Relaxed point defects in Nb9PO25 (C2)

Each is one defect in a periodic cell, named by the atoms that it adds and removes. Nearby atoms may have rearranged, and its site needn't be the most stable one. Unless it was free, the lattice is the bulk crystal's, which may come from another functional.

P in place of one O atom (Nb27O74P4, charge +3), loosely relaxed in r2SCAN:
105
Lattice="0 -11.5001 0 0.0005 -5.75 11.0685 -11.0697 -5.75 -0.0003" pbc="T T T"
Nb -11.064 -13.502 0.004
O -10.733 -15.42 0.252
O -10.682 -7.577 0.259
O -4.434 -11.401 0.467
O -4.387 -7.55 0.514
O -4.419 -3.766 0.506
O -9.2 -13.23 0.664
O -9.197 -9.722 0.674
Nb -7.437 -13.344 1.176
Nb -7.427 -9.589 1.177
Nb -7.382 -5.712 1.258
O -7.105 -15.277 1.483
O -7.058 -7.63 1.505
O -6.958 -11.454 1.573
P -9.968 -6.958 1.66
O -0.722 -7.618 1.832
O -0.69 -3.779 1.831
O -0.268 -11.775 1.975
O -5.378 -13.371 2.216
O -5.383 -9.545 2.222
O -5.537 -5.701 2.186
Nb -4.854 -11.5 2.407
Nb -4.898 -7.687 2.41
Nb -4.897 -3.806 2.411
O -3.067 -11.492 2.785
O -3.218 -7.646 3.027
O -3.214 -3.889 3
O -8.227 -17.082 3.166
O -8.024 -13.367 3.184
O -8.022 -9.488 3.182
Nb -1.191 -7.619 3.628
Nb -1.178 -3.802 3.623
Nb -1.228 -11.467 3.724
O -1.564 -13.418 4.027
O -1.532 -9.564 3.994
O -1.522 -5.73 4.051
O -5.765 -7.518 4.248
O -5.755 -15.189 4.255
O -5.613 -11.376 4.269
O -10.54 -13.456 4.352
O -10.534 -9.595 4.359
O -10.602 -17.28 4.499
Nb -8.668 -17.173 4.93
Nb -8.63 -13.38 4.869
Nb -8.619 -9.492 4.871
O -4.261 -13.515 5.308
O -4.254 -9.632 5.339
O -4.282 -5.845 5.324
O -8.841 -15.314 5.441
O -8.852 -11.485 5.367
O -8.817 -7.634 5.414
P -5.534 -14.342 5.516
P -5.489 -10.516 5.538
P -5.556 -6.68 5.512
O -2.224 -15.322 5.65
O -2.238 -11.486 5.583
O -6.801 -17.303 5.688
O -6.787 -13.48 5.724
O -6.78 -9.712 5.705
O -2.204 -7.648 5.65
Nb -2.449 -5.687 6.148
Nb -2.422 -13.374 6.166
Nb -2.406 -9.506 6.176
O -0.518 -13.429 6.657
O -0.509 -9.643 6.666
O -0.513 -5.767 6.684
O -5.334 -15.181 6.785
O -5.285 -11.346 6.811
O -5.377 -7.52 6.778
O -9.532 -13.404 6.984
O -9.516 -9.559 6.97
O -9.532 -17.234 7.069
Nb -9.835 -11.469 7.263
Nb -9.876 -19.147 7.429
Nb -9.87 -15.292 7.439
O -3.011 -13.301 7.864
O -7.834 -11.515 7.943
O -3.004 -9.531 7.87
O -2.964 -5.673 7.875
O -7.884 -19.189 8.07
O -7.877 -15.331 8.062
Nb -6.183 -19.174 8.64
Nb -6.174 -15.305 8.632
Nb -6.189 -11.489 8.635
O -5.639 -17.195 8.815
O -5.656 -13.345 8.868
O -5.664 -9.549 8.875
O -10.409 -19.289 9.202
O -10.405 -15.138 9.214
O -10.242 -11.456 9.159
O -4.053 -15.277 9.499
O -4.05 -7.613 9.503
O -4.021 -11.443 9.585
Nb -3.726 -17.209 9.826
Nb -3.621 -13.387 9.867
Nb -3.628 -9.533 9.868
O -1.845 -13.629 10.382
O -1.846 -9.355 10.394
O -6.652 -19.043 10.545
O -1.887 -17.237 10.462
O -6.655 -15.254 10.544
O -7.023 -11.416 10.51
Nb -0.046 -5.672 10.789
O -0.096 -11.535 10.946
Nb -0.013 -9.714 11.039

P in place of one O atom (Nb27O74P4, charge +5), loosely relaxed in r2SCAN:
105
Lattice="0 -11.5001 0 0.0005 -5.75 11.0685 -11.0697 -5.75 -0.0003" pbc="T T T"
Nb -11.065 -13.199 0.016
O -0.04 -9.492 0.047
Nb -11.034 -9.391 0.064
O -0.04 -1.827 0.106
P -5.103 -5.713 0.161
O -4.444 -11.437 0.424
O -9.016 -5.701 0.354
O -4.384 -7.096 0.51
O -4.39 -4.325 0.489
O -9.226 -13.265 0.724
O -9.21 -9.641 0.724
Nb -7.463 -13.381 1.223
Nb -7.44 -9.576 1.232
O -7.006 -15.333 1.502
O -6.995 -7.608 1.5
Nb -7.57 -5.73 1.458
O -7.003 -11.477 1.556
O -0.457 -11.449 1.897
O -0.722 -7.571 1.86
O -0.767 -3.895 1.854
O -5.333 -13.43 2.107
O -5.337 -9.531 2.114
Nb -4.836 -11.516 2.298
O -5.429 -5.714 2.254
Nb -4.969 -15.277 2.597
Nb -4.935 -7.717 2.551
O -3.137 -11.536 2.891
O -3.214 -7.743 2.991
O -3.246 -3.78 3.016
O -8.223 -17.223 3.216
O -7.96 -13.449 3.235
O -7.992 -9.464 3.217
Nb -1.178 -11.508 3.561
Nb -1.184 -7.658 3.621
Nb -1.199 -3.87 3.63
O -1.536 -9.6 4.046
O -1.61 -5.77 4.042
O -1.549 -13.436 4.051
O -5.722 -11.352 4.139
O -5.785 -7.558 4.301
O -5.806 -15.206 4.355
O -10.537 -13.46 4.368
O -10.546 -9.653 4.352
O -10.602 -17.322 4.505
Nb -8.651 -13.392 4.908
Nb -8.659 -9.55 4.899
Nb -8.765 -17.224 5.054
O -4.262 -9.648 5.24
O -4.318 -5.864 5.317
O -4.291 -13.542 5.355
O -8.822 -11.517 5.41
P -5.514 -10.496 5.378
O -8.85 -15.344 5.457
O -8.852 -7.697 5.463
O -2.269 -15.348 5.633
P -5.555 -14.352 5.635
O -2.27 -11.517 5.568
O -2.265 -7.691 5.644
P -5.573 -6.697 5.584
O -6.836 -17.351 5.727
O -6.779 -9.716 5.715
O -6.806 -13.5 5.839
Nb -2.38 -13.369 6.056
Nb -2.357 -9.567 6.068
Nb -2.452 -5.718 6.132
O -5.27 -11.413 6.627
O -0.551 -5.814 6.622
O -0.579 -13.499 6.706
O -0.559 -9.64 6.695
O -5.365 -7.552 6.827
O -5.321 -15.21 6.872
O -9.576 -17.27 7.045
O -9.531 -13.429 7.021
O -9.54 -9.608 7.007
Nb -9.921 -11.511 7.388
Nb -9.902 -19.213 7.467
Nb -9.883 -15.305 7.491
O -3.055 -13.157 7.841
O -3.081 -9.779 7.822
O -3.059 -5.722 7.849
O -7.916 -19.183 8.073
O -7.913 -15.411 8.08
O -7.896 -11.508 8.146
Nb -6.132 -11.516 8.328
Nb -6.242 -19.188 8.688
Nb -6.234 -15.375 8.705
O -5.697 -17.236 8.856
O -5.729 -13.339 8.884
O -5.743 -9.626 8.866
O -10.463 -11.484 9.14
O -10.408 -19.207 9.219
O -10.416 -15.216 9.225
O -4.064 -15.299 9.547
Nb -3.54 -13.486 9.637
Nb -3.528 -9.472 9.643
O -4.078 -7.663 9.559
O -4.285 -11.476 9.706
Nb -3.574 -17.235 9.817
O -1.86 -17.214 10.402
O -1.92 -13.514 10.404
O -1.903 -9.383 10.37
O -6.682 -19.149 10.579
O -6.664 -15.234 10.59
O -0.237 -11.403 10.901
Nb -10.998 -22.8 11.013

P in place of one O atom (Nb27O74P4, charge +7), loosely relaxed in r2SCAN:
105
Lattice="0 -11.5001 0 0.0005 -5.75 11.0685 -11.0697 -5.75 -0.0003" pbc="T T T"
Nb -0.073 -7.827 0.022
O -0.203 -5.845 0.047
Nb -0.082 -4.055 0.062
O -4.386 -11.362 0.476
O -4.493 -7.535 0.495
O -4.42 -3.765 0.509
O -9.245 -13.45 0.622
O -9.268 -9.598 0.627
Nb -7.487 -13.376 1.141
Nb -7.507 -9.49 1.145
O -10.04 -6.913 1.117
Nb -7.081 -5.679 1.205
O -6.986 -15.238 1.518
O -6.993 -11.425 1.483
O -7.16 -7.571 1.605
O -0.638 -7.892 1.857
O -0.615 -3.572 1.856
O -0.31 -10.967 2.027
O -5.398 -13.329 2.197
O -5.501 -9.507 2.183
O -5.391 -5.69 2.21
Nb -5.066 -11.455 2.307
P -10.092 -17.51 2.375
Nb -4.832 -15.229 2.427
Nb -4.822 -7.722 2.401
O -8.714 -16.87 2.507
O -3.144 -11.355 2.739
O -3.141 -7.815 2.989
O -3.146 -3.813 2.989
O -8.027 -13.259 3.155
O -8.09 -9.603 3.176
Nb -1.146 -3.806 3.65
Nb -1.598 -11.46 3.694
Nb -1.148 -7.652 3.655
O -10.368 -17.883 3.846
O -1.612 -13.381 3.988
O -1.499 -5.742 3.969
O -5.715 -15.182 4.24
O -5.539 -11.359 4.239
O -1.407 -9.595 4.164
O -5.72 -7.544 4.209
O -10.522 -13.416 4.386
O -10.544 -9.585 4.446
Nb -8.603 -13.4 4.841
Nb -8.6 -9.608 4.882
Nb -8.698 -17.278 5.136
O -8.892 -15.414 5.139
O -4.255 -5.844 5.302
O -4.241 -13.536 5.364
O -4.199 -9.616 5.365
O -8.752 -7.747 5.449
O -6.81 -17.284 5.483
P -5.515 -14.366 5.528
O -8.871 -11.534 5.46
P -5.432 -10.504 5.519
P -5.516 -6.688 5.452
O -2.165 -15.335 5.638
O -2.265 -11.492 5.59
O -6.791 -13.525 5.722
O -6.742 -9.736 5.684
O -2.167 -7.637 5.658
Nb -2.388 -13.414 6.208
Nb -2.349 -9.485 6.234
Nb -2.415 -5.695 6.168
O -0.47 -13.369 6.572
O -0.482 -9.754 6.75
O -0.49 -5.815 6.721
O -5.361 -15.241 6.78
O -5.246 -11.376 6.772
O -5.452 -7.465 6.751
O -9.523 -17.254 6.859
O -9.485 -13.515 6.961
O -9.584 -9.645 7.165
Nb -9.837 -11.575 7.369
Nb -9.89 -19.263 7.485
Nb -9.879 -15.27 7.581
O -2.951 -13.358 7.906
O -2.982 -9.495 7.911
O -2.937 -5.65 7.887
O -7.895 -15.513 8.002
O -7.836 -11.539 7.97
O -7.922 -19.103 8.059
Nb -6.21 -19.187 8.637
Nb -6.189 -15.334 8.627
Nb -6.142 -11.501 8.551
O -5.63 -17.204 8.846
O -5.651 -13.369 8.818
O -5.673 -9.553 8.836
O -10.493 -19.053 9.188
O -10.284 -12.027 9.235
O -10.431 -15.056 9.314
O -4.08 -15.298 9.508
O -4.102 -7.624 9.495
O -4.03 -11.449 9.568
Nb -3.734 -17.237 9.807
Nb -3.668 -13.4 9.863
Nb -3.627 -9.534 9.879
O -1.844 -9.312 10.442
O -6.683 -19.045 10.525
O -1.883 -17.554 10.491
O -6.722 -15.182 10.524
O -1.912 -13.646 10.456
O -6.945 -11.422 10.482
O -10.83 -21.26 10.745
Nb -0.093 -5.794 10.794

P in place of one O atom (Nb27O74P4, charge -1), loosely relaxed in r2SCAN:
105
Lattice="0 -11.5001 0 0.0005 -5.75 11.0685 -11.0697 -5.75 -0.0003" pbc="T T T"
O -11.037 -15.277 0.037
Nb -0.017 -11.352 0.033
Nb -0.009 -7.497 0.005
Nb -11.054 -9.409 0.079
O -4.376 -11.425 0.467
O -4.462 -7.607 0.517
O -4.447 -3.745 0.518
O -9.214 -13.345 0.687
O -9.233 -9.614 0.812
O -9.224 -5.762 0.774
Nb -7.45 -13.405 1.216
Nb -7.422 -9.582 1.214
Nb -7.463 -5.745 1.277
O -7.071 -15.31 1.548
O -7.016 -11.484 1.528
O -7.053 -7.655 1.575
O -0.753 -11.608 1.823
O -0.642 -7.605 1.916
O -0.715 -3.687 1.914
O -5.433 -13.41 2.24
O -5.406 -9.554 2.172
O -5.425 -5.735 2.219
Nb -4.856 -11.548 2.312
Nb -4.915 -7.692 2.438
Nb -4.901 -3.869 2.402
O -3.198 -11.567 3.016
O -3.198 -7.622 2.965
O -3.216 -3.92 3.017
O -8.121 -13.367 3.205
O -7.987 -17.208 3.275
O -8.014 -9.544 3.251
Nb -1.174 -11.514 3.652
Nb -1.22 -7.689 3.663
Nb -1.204 -3.807 3.713
O -1.523 -9.609 3.976
O -1.592 -13.423 4.099
O -5.807 -11.331 4.096
O -1.517 -5.75 4.087
O -5.893 -15.313 4.236
O -10.495 -17.329 4.297
O -5.815 -7.494 4.27
O -10.527 -9.615 4.383
O -10.579 -13.46 4.465
Nb -8.684 -13.38 4.917
Nb -8.616 -9.556 4.942
O -4.247 -9.51 4.91
Nb -8.627 -17.21 4.965
O -4.281 -13.713 5.091
P -5.419 -10.455 5.287
O -4.301 -5.848 5.33
O -8.846 -15.339 5.433
P -5.589 -14.434 5.448
O -8.839 -11.506 5.424
O -8.827 -7.681 5.445
O -2.02 -11.472 5.618
O -2.295 -7.696 5.614
P -5.544 -6.704 5.556
O -2.255 -15.34 5.667
O -6.768 -13.481 5.679
O -6.708 -9.745 5.74
O -6.802 -17.365 5.837
Nb -2.403 -5.733 6.131
Nb -2.608 -13.297 6.175
Nb -2.568 -9.604 6.223
O -0.581 -13.427 6.653
O -0.581 -9.595 6.68
O -0.534 -5.816 6.749
O -5.354 -15.18 6.765
O -5.319 -7.592 6.786
P -4.464 -11.449 6.861
O -9.57 -17.259 7.004
O -9.545 -9.59 7.004
O -9.531 -13.42 7.063
Nb -9.976 -19.175 7.398
Nb -9.961 -15.338 7.444
Nb -9.86 -11.5 7.46
O -3.073 -5.715 7.822
O -2.907 -13.586 7.943
O -7.78 -11.498 7.946
O -7.885 -15.333 8.025
O -2.888 -9.229 7.979
O -7.9 -19.202 8.07
Nb -6.2 -15.326 8.629
Nb -6.209 -19.169 8.655
O -5.702 -17.214 8.8
Nb -6.18 -11.49 8.756
O -5.652 -13.389 8.881
O -5.65 -9.549 8.854
O -10.451 -19.157 9.19
O -10.393 -15.389 9.218
O -10.254 -11.377 9.232
O -4.107 -15.322 9.553
O -3.92 -11.461 9.592
O -4.108 -7.603 9.589
Nb -3.612 -17.226 9.78
Nb -3.639 -13.423 9.907
Nb -3.603 -9.527 9.884
O -1.843 -17.22 10.292
O -6.768 -15.275 10.538
O -1.907 -13.499 10.513
O -1.892 -9.484 10.513
O -6.706 -19.11 10.562
O -6.632 -11.457 10.638
O -10.967 -13.354 10.858
O -0.09 -11.419 11.001

P in place of one O atom (Nb27O74P4, charge +2, atomic moments summing to 0.7 μB), loosely relaxed in r2SCAN:
105
Lattice="0 -11.5001 0 0.0005 -5.75 11.0685 -11.0697 -5.75 -0.0003" pbc="T T T"
O -0.071 -9.516 0.026
Nb -0.044 -3.671 0.003
O -4.423 -11.508 0.426
O -4.406 -7.642 0.549
O -4.277 -3.704 0.585
O -9.191 -13.366 0.683
O -9.278 -9.562 0.768
O -9.236 -5.772 0.774
Nb -7.413 -13.407 1.201
Nb -7.476 -9.579 1.206
Nb -7.508 -5.751 1.392
O -7.034 -11.474 1.519
O -7.028 -15.299 1.606
O -7.051 -7.644 1.581
O -0.688 -11.515 1.842
O -0.844 -3.853 1.799
O -0.638 -7.58 1.865
O -5.414 -13.386 2.238
O -5.424 -9.561 2.182
Nb -4.867 -11.517 2.309
O -5.395 -5.719 2.257
Nb -4.891 -7.7 2.437
Nb -4.932 -15.352 2.5
O -3.177 -11.481 2.943
O -3.18 -7.686 3.027
O -3.243 -3.868 3.107
O -8.05 -13.36 3.221
O -8.021 -9.554 3.223
O -8.026 -17.156 3.311
Nb -1.192 -11.561 3.588
Nb -1.183 -7.608 3.591
Nb -1.203 -3.836 3.603
O -1.537 -13.44 4.009
O -1.502 -9.582 4.088
O -1.535 -5.746 4.053
O -5.735 -11.348 4.168
O -5.786 -15.164 4.323
O -10.54 -9.61 4.315
O -5.817 -7.487 4.257
O -10.556 -17.278 4.396
O -10.562 -13.456 4.418
Nb -8.655 -13.373 4.905
Nb -8.647 -9.555 4.901
Nb -8.68 -17.202 5.001
O -4.197 -9.489 4.956
P -5.421 -10.345 5.266
O -4.292 -5.853 5.317
O -4.285 -13.472 5.358
O -8.848 -11.496 5.421
O -8.831 -7.676 5.43
O -8.849 -15.318 5.457
P -5.561 -6.689 5.54
O -2.237 -15.316 5.625
P -5.548 -14.314 5.578
O -2.232 -11.529 5.562
O -6.727 -9.676 5.697
O -2.217 -7.649 5.693
O -6.807 -17.335 5.811
O -6.784 -13.435 5.805
Nb -2.254 -9.536 5.965
Nb -2.436 -5.681 6.135
Nb -2.37 -13.391 6.178
O -0.499 -13.472 6.649
O -0.534 -5.753 6.704
O -5.321 -15.175 6.823
O -5.325 -7.574 6.773
O -0.648 -9.613 6.903
O -9.583 -17.245 7.036
O -9.578 -13.427 7.036
O -9.506 -9.591 7.004
P -4.621 -11.218 7.056
Nb -9.84 -19.184 7.434
Nb -9.876 -11.491 7.423
Nb -9.803 -15.311 7.505
O -3.514 -10.122 7.458
O -3.053 -5.656 7.816
O -2.988 -13.345 7.881
O -7.859 -19.187 8.043
O -7.85 -15.383 8.02
O -7.85 -11.564 8.016
Nb -6.157 -7.722 8.643
Nb -6.15 -15.39 8.672
O -5.662 -17.259 8.829
O -5.69 -13.426 8.924
Nb -6.305 -11.591 8.94
O -5.693 -9.607 8.885
O -10.355 -19.207 9.19
O -10.291 -11.448 9.219
O -10.245 -15.281 9.255
O -3.994 -7.703 9.37
O -4.065 -15.341 9.521
O -4.059 -11.509 9.673
Nb -3.606 -17.279 9.797
Nb -3.617 -13.447 9.91
Nb -3.674 -9.594 9.938
O -1.85 -9.551 10.093
O -1.862 -17.223 10.322
O -1.868 -13.474 10.407
O -6.75 -15.287 10.546
O -6.637 -19.145 10.558
O -6.67 -11.357 10.752
O -0.134 -11.434 10.94
Nb -11.049 -22.833 11.037
Nb -11.028 -18.998 11.041
O -0.134 -7.605 11.012

P in place of one O atom (Nb27O74P4, charge +4, atomic moments summing to 0.6 μB), loosely relaxed in r2SCAN:
105
Lattice="0 -11.5001 0 0.0005 -5.75 11.0685 -11.0697 -5.75 -0.0003" pbc="T T T"
O -10.805 -15.449 0.219
O -10.552 -7.512 0.239
O -4.445 -11.418 0.463
O -4.381 -7.571 0.523
O -4.404 -3.76 0.511
O -9.206 -13.288 0.66
O -9.201 -9.714 0.691
Nb -7.435 -13.362 1.177
Nb -7.421 -9.613 1.185
Nb -7.246 -5.734 1.339
O -7.05 -15.275 1.51
O -7.024 -7.658 1.54
O -6.953 -11.471 1.573
O -0.697 -7.624 1.833
P -10.071 -7.093 1.752
O -0.647 -3.665 1.824
O -0.24 -11.784 1.918
O -5.365 -13.365 2.222
O -5.374 -9.575 2.226
O -5.45 -5.712 2.19
Nb -4.861 -15.272 2.417
Nb -4.828 -11.506 2.419
Nb -4.861 -7.732 2.42
O -3.031 -11.491 2.751
O -3.186 -7.706 3.037
O -3.178 -3.846 2.996
O -8.221 -17.08 3.138
O -8.027 -13.352 3.181
O -8.029 -9.493 3.184
Nb -1.168 -7.606 3.628
Nb -1.158 -3.793 3.619
Nb -1.238 -11.457 3.767
O -1.547 -13.408 4.029
O -1.507 -9.566 4.001
O -1.52 -5.721 4.015
O -5.751 -7.531 4.24
O -5.74 -15.197 4.252
O -5.584 -11.389 4.282
O -10.576 -17.299 4.443
O -10.532 -13.457 4.365
O -10.526 -9.595 4.363
Nb -8.648 -17.165 4.925
Nb -8.622 -13.365 4.871
Nb -8.606 -9.493 4.883
O -4.259 -13.518 5.306
O -4.274 -5.85 5.307
O -8.842 -15.314 5.432
O -8.85 -11.482 5.383
O -4.253 -9.646 5.369
O -8.813 -7.63 5.408
P -5.53 -14.348 5.515
P -5.543 -6.688 5.503
O -2.216 -15.318 5.64
O -2.237 -11.482 5.573
P -5.487 -10.536 5.558
O -2.2 -7.643 5.645
O -6.79 -17.306 5.663
O -6.783 -13.486 5.716
O -6.773 -9.719 5.702
Nb -2.427 -13.384 6.171
Nb -2.412 -9.49 6.184
Nb -2.45 -5.681 6.151
O -0.518 -5.768 6.65
O -0.524 -13.414 6.653
O -0.513 -9.661 6.66
O -5.337 -15.182 6.787
O -5.313 -11.36 6.837
O -5.378 -7.518 6.775
O -9.519 -17.23 7.041
O -9.543 -13.4 6.981
O -9.539 -9.557 6.972
Nb -9.856 -11.464 7.278
Nb -9.883 -19.138 7.421
Nb -9.878 -15.284 7.424
O -3.02 -13.308 7.865
O -2.993 -9.523 7.882
O -2.988 -5.672 7.865
O -7.871 -11.497 7.983
O -7.895 -19.216 8.053
O -7.894 -15.3 8.054
Nb -6.201 -19.194 8.632
Nb -6.197 -15.267 8.628
Nb -6.226 -11.476 8.673
O -5.685 -17.188 8.797
O -5.672 -13.328 8.886
O -5.672 -9.559 8.892
O -10.407 -19.26 9.202
O -10.406 -15.138 9.212
O -10.345 -11.489 9.158
O -4.087 -15.261 9.488
O -4.077 -7.62 9.487
O -4.009 -11.437 9.603
Nb -3.846 -17.2 9.789
Nb -3.622 -13.377 9.869
Nb -3.614 -9.523 9.872
O -1.965 -17.193 10.386
O -1.845 -13.627 10.381
O -1.834 -9.3 10.413
O -6.666 -19.04 10.537
O -6.669 -15.263 10.545
O -7.037 -11.429 10.56
Nb -0.195 -17.156 10.766
O -0.127 -11.522 10.958
Nb 0 -9.707 11.023
Nb -11.066 -19.231 11.064

P in place of one O atom (Nb27O74P4, charge +6, atomic moments summing to 0.6 μB), loosely relaxed in r2SCAN:
105
Lattice="0 -11.5001 0 0.0005 -5.75 11.0685 -11.0697 -5.75 -0.0003" pbc="T T T"
Nb -0.019 -7.443 0.011
O -0.055 -9.489 0.053
Nb -11.058 -9.38 0.064
O -0.05 -1.82 0.131
P -4.83 -5.717 0.341
O -4.466 -11.45 0.41
O -9.042 -5.703 0.408
O -4.289 -7.173 0.542
O -4.287 -4.263 0.524
O -9.247 -13.275 0.742
O -9.227 -9.64 0.728
Nb -7.49 -13.383 1.226
Nb -7.465 -9.581 1.231
O -6.974 -15.373 1.486
O -7.03 -11.482 1.547
O -6.964 -7.577 1.472
Nb -7.626 -5.736 1.532
O -0.774 -7.566 1.842
O -0.816 -3.903 1.837
O -0.445 -11.439 1.899
O -5.33 -5.719 2.041
O -5.341 -13.423 2.11
O -5.348 -9.549 2.117
Nb -4.823 -11.51 2.285
Nb -4.988 -15.221 2.632
Nb -4.948 -7.768 2.589
O -3.127 -11.529 2.872
O -3.236 -7.756 3.034
O -3.271 -3.76 3.048
O -7.941 -13.491 3.235
O -7.983 -9.419 3.208
O -8.218 -17.228 3.273
Nb -1.168 -11.507 3.555
Nb -1.179 -7.652 3.616
Nb -1.196 -3.876 3.626
O -1.543 -13.437 4.04
O -1.528 -9.595 4.04
O -1.625 -5.769 4.034
O -5.727 -11.369 4.121
O -10.526 -13.444 4.34
O -10.537 -9.661 4.323
O -5.828 -7.488 4.29
O -5.831 -15.235 4.373
O -10.6 -17.32 4.515
Nb -8.647 -13.388 4.906
Nb -8.656 -9.545 4.893
Nb -8.789 -17.22 5.13
O -4.267 -9.64 5.189
O -4.298 -13.562 5.327
P -5.511 -10.498 5.35
O -4.329 -5.856 5.338
O -8.815 -11.514 5.398
O -8.864 -15.333 5.469
O -2.274 -11.517 5.545
O -8.861 -7.701 5.476
O -2.262 -15.35 5.625
P -5.559 -14.359 5.65
O -2.263 -7.688 5.636
P -5.587 -6.678 5.613
O -6.774 -9.714 5.689
O -6.85 -17.338 5.781
O -6.806 -13.502 5.846
Nb -2.378 -13.371 6.026
Nb -2.355 -9.568 6.038
Nb -2.446 -5.72 6.131
O -5.256 -11.405 6.604
O -0.547 -5.811 6.626
O -0.597 -13.5 6.722
O -0.576 -9.632 6.71
O -5.375 -7.572 6.826
O -5.313 -15.198 6.893
O -9.532 -13.422 7.012
O -9.541 -9.612 6.997
O -9.594 -17.268 7.072
Nb -9.916 -11.509 7.389
Nb -9.914 -19.228 7.479
Nb -9.895 -15.287 7.504
O -3.094 -13.131 7.8
O -3.123 -9.812 7.778
O -3.058 -5.728 7.847
O -7.924 -19.194 8.072
O -7.92 -15.4 8.078
O -7.87 -11.506 8.125
Nb -6.11 -11.515 8.308
Nb -6.256 -19.195 8.7
Nb -6.248 -15.376 8.717
O -5.724 -17.244 8.857
O -5.72 -13.324 8.912
O -5.738 -9.649 8.895
O -10.434 -11.482 9.149
O -10.393 -19.22 9.232
O -10.404 -15.191 9.238
O -4.07 -15.313 9.525
O -4.088 -7.664 9.531
Nb -3.537 -13.505 9.582
Nb -3.521 -9.465 9.587
Nb -3.581 -17.242 9.803
O -4.258 -11.48 9.805
O -1.909 -13.517 10.338
O -1.887 -9.37 10.296
O -1.872 -17.221 10.405
O -6.69 -19.178 10.589
O -6.667 -15.224 10.599
O -0.249 -11.399 10.899
Nb -11.022 -22.792 11.002
